Relaxed structures from a DFT study of interstitial H at the Σ3 (111)[1-10] symmetric tilt grain boundary in CsCl-type NiAl

They can include metastable forms and reference structures, such as a clean host or a free molecule. Learned potentials proposed many of the starting structures, and made any amorphous part.

A bicrystal and its third vector (Al64HNi64), relaxed in r2SCAN:
129
Lattice="8.0999 0 0 4.05 7.0148 0 0 0 27.1653" pbc="T T T"
Al 1.019 0.591 0
Al 5.068 0.591 0
Al 3.043 4.098 0
Al 7.094 4.098 0
Ni 5.069 2.929 1.181
Ni 9.119 2.929 1.182
Ni 7.094 6.437 1.181
Ni 11.144 6.436 1.181
Al 3.044 1.76 1.756
Al 7.094 1.759 1.757
Al 5.069 5.267 1.755
Al 9.119 5.267 1.757
Ni 1.019 0.591 2.579
Ni 5.069 0.591 2.577
Ni 3.044 4.098 2.579
Ni 7.094 4.098 2.578
Al 5.07 2.928 3.524
Al 9.119 2.928 3.526
Al 7.095 6.436 3.524
Al 11.144 6.436 3.524
Ni 3.045 1.759 4.287
Ni 7.095 1.758 4.289
Ni 5.07 5.266 4.284
Ni 9.12 5.267 4.289
Al 1.02 0.59 5.112
Al 5.069 0.59 5.11
Al 3.045 4.097 5.112
Al 7.095 4.097 5.11
Ni 5.071 2.925 5.976
Ni 9.12 2.928 5.983
Ni 7.098 6.435 5.976
Ni 11.143 6.436 5.976
Al 3.044 1.759 6.777
Al 7.095 1.758 6.781
Al 5.069 5.266 6.768
Al 9.12 5.265 6.781
Ni 1.018 0.589 7.587
Ni 5.069 0.589 7.582
Ni 3.043 4.097 7.587
Ni 7.093 4.097 7.582
Al 11.142 6.436 8.449
Al 5.07 2.925 8.451
Al 9.118 2.927 8.457
Al 7.097 6.435 8.451
Ni 5.065 5.267 9.236
Ni 3.045 1.757 9.261
Ni 7.093 1.754 9.273
Ni 9.121 5.268 9.273
Al 1.022 0.589 10.042
Al 5.069 0.588 10.04
Al 3.045 4.093 10.042
Al 7.093 4.096 10.03
Ni 5.078 2.917 10.996
Ni 9.112 2.931 11.006
Ni 7.106 6.431 10.996
Ni 11.139 6.437 10.986
Al 5.06 5.27 11.732
Al 7.104 1.744 11.809
Al 3.042 1.759 11.772
Al 9.136 5.263 11.809
Ni 1.034 0.571 12.395
Ni 5.077 0.584 12.392
Ni 3.066 4.091 12.395
Ni 7.106 4.088 12.37
Al 5.008 2.857 13.583
Al 9.14 2.914 13.583
H 6.217 4.601 13.583
Al 11.168 6.42 13.583
Al 7.124 6.521 13.583
Ni 1.034 0.571 14.77
Ni 5.077 0.583 14.773
Ni 3.066 4.091 14.77
Ni 7.106 4.088 14.795
Al 7.104 1.744 15.356
Al 3.042 1.758 15.393
Al 5.06 5.27 15.434
Al 9.136 5.262 15.356
Ni 5.078 2.917 16.17
Ni 9.112 2.931 16.159
Ni 7.106 6.431 16.17
Ni 11.139 6.437 16.18
Al 1.022 0.589 17.123
Al 5.069 0.588 17.126
Al 3.045 4.093 17.123
Al 7.093 4.096 17.136
Ni 3.045 1.757 17.904
Ni 7.093 1.754 17.892
Ni 5.065 5.267 17.929
Ni 9.121 5.268 17.892
Al 5.07 2.925 18.714
Al 9.118 2.927 18.708
Al 7.097 6.435 18.714
Al 11.142 6.436 18.716
Ni 1.019 0.589 19.578
Ni 5.069 0.589 19.584
Ni 3.043 4.097 19.578
Ni 7.093 4.097 19.583
Al 3.044 1.759 20.388
Al 7.095 1.758 20.384
Al 5.069 5.266 20.397
Al 9.12 5.265 20.384
Ni 5.071 2.925 21.189
Ni 9.12 2.928 21.183
Ni 7.098 6.435 21.189
Ni 11.143 6.436 21.189
Al 1.02 0.59 22.053
Al 5.069 0.59 22.055
Al 3.045 4.097 22.053
Al 7.095 4.097 22.055
Ni 3.045 1.759 22.878
Ni 7.095 1.758 22.877
Ni 5.07 5.266 22.881
Ni 9.12 5.267 22.877
Al 5.07 2.928 23.641
Al 9.119 2.928 23.639
Al 7.095 6.436 23.641
Al 11.144 6.436 23.641
Ni 1.019 0.591 24.586
Ni 5.069 0.591 24.588
Ni 3.044 4.098 24.586
Ni 7.094 4.098 24.588
Al 3.044 1.76 25.409
Al 7.094 1.759 25.408
Al 5.069 5.267 25.411
Al 9.119 5.267 25.408
Ni 5.069 2.929 25.984
Ni 9.119 2.929 25.983
Ni 7.094 6.437 25.984
Ni 11.144 6.436 25.984

A bicrystal and its third vector (Al32HNi32), relaxed in r2SCAN:
65
Lattice="4.05 0 -0.0001 0 7.0148 0 -0.0008 0 27.2104" pbc="T T T"
Al 1.01 0.59 0
Al 3.036 4.096 0.001
Ni 1.01 2.926 1.183
Ni 3.035 6.434 1.182
Al 3.036 1.757 1.758
Al 1.011 5.265 1.757
Ni 1.011 0.59 2.579
Ni 3.036 4.097 2.579
Al 1.012 2.928 3.526
Al 3.037 6.435 3.524
Ni 3.038 1.757 4.288
Ni 1.013 5.266 4.285
Al 1.013 0.589 5.111
Al 3.038 4.096 5.112
Ni 1.014 2.925 5.983
Ni 3.039 6.436 5.977
Al 3.039 1.758 6.778
Al 1.013 5.265 6.77
Ni 1.013 0.589 7.586
Ni 3.036 4.096 7.586
Al 1.013 2.925 8.459
Al 3.038 6.437 8.451
Ni 1.011 5.271 9.237
Ni 3.038 1.755 9.261
Al 1.016 0.59 10.045
Al 3.038 4.094 10.036
Ni 1.015 2.923 11.022
Ni 3.046 6.435 11
Al 1.019 5.271 11.736
Al 3.045 1.748 11.776
Ni 1.037 0.569 12.409
Ni 3.073 4.087 12.388
Al 0.971 2.842 13.606
H 2.183 4.59 13.606
Al 3.091 6.511 13.606
Ni 1.037 0.569 14.803
Ni 3.072 4.086 14.824
Al 3.045 1.748 15.435
Al 1.019 5.27 15.476
Ni 1.015 2.923 16.19
Ni 3.045 6.435 16.211
Al 1.015 0.59 17.166
Al 3.037 4.094 17.175
Ni 3.037 1.754 17.95
Ni 1.01 5.271 17.974
Al 1.012 2.925 18.753
Al 3.037 6.437 18.76
Ni 1.012 0.589 19.626
Ni 3.036 4.096 19.625
Al 3.038 1.758 20.433
Al 1.012 5.265 20.442
Ni 1.013 2.926 21.229
Ni 3.038 6.437 21.235
Al 1.012 0.59 22.1
Al 3.037 4.096 22.1
Ni 3.037 1.758 22.924
Ni 1.012 5.266 22.927
Al 1.011 2.928 23.686
Al 3.036 6.435 23.687
Ni 1.009 0.59 24.632
Ni 3.035 4.097 24.633
Al 3.034 1.757 25.453
Al 1.01 5.265 25.455
Ni 1.009 2.926 26.029
Ni 3.034 6.434 26.03

A bicrystal and its third vector (Al16HNi16), relaxed in r2SCAN:
33
Lattice="4.05 0 0 2.025 3.5074 0 0.0003 -0.0003 27.2963" pbc="T T T"
Al 1.013 0.591 0.001
Ni 5.062 2.929 1.183
Al 3.037 1.759 1.762
Ni 1.012 0.59 2.581
Al 5.063 2.928 3.528
Ni 3.04 1.758 4.289
Al 1.014 0.589 5.114
Ni 5.064 2.928 5.988
Al 3.037 1.759 6.774
Ni 1.011 0.591 7.591
Al 5.061 2.93 8.47
Ni 3.033 1.762 9.235
Al 1.011 0.592 10.053
Ni 5.062 2.93 11.045
Al 3.039 1.759 11.723
Ni 1.055 0.567 12.425
H 4.219 1.079 13.649
Al 5.065 2.929 13.649
Ni 1.055 0.567 14.872
Al 3.04 1.76 15.575
Ni 5.062 2.93 16.252
Al 1.012 0.593 17.244
Ni 3.034 1.763 18.063
Al 5.062 2.931 18.828
Ni 1.012 0.593 19.706
Al 3.039 1.761 20.524
Ni 5.065 2.929 21.31
Al 1.015 0.591 22.184
Ni 3.041 1.76 23.009
Al 5.065 2.929 23.77
Ni 1.014 0.591 24.717
Al 3.038 1.76 25.536
Ni 5.063 2.93 26.115
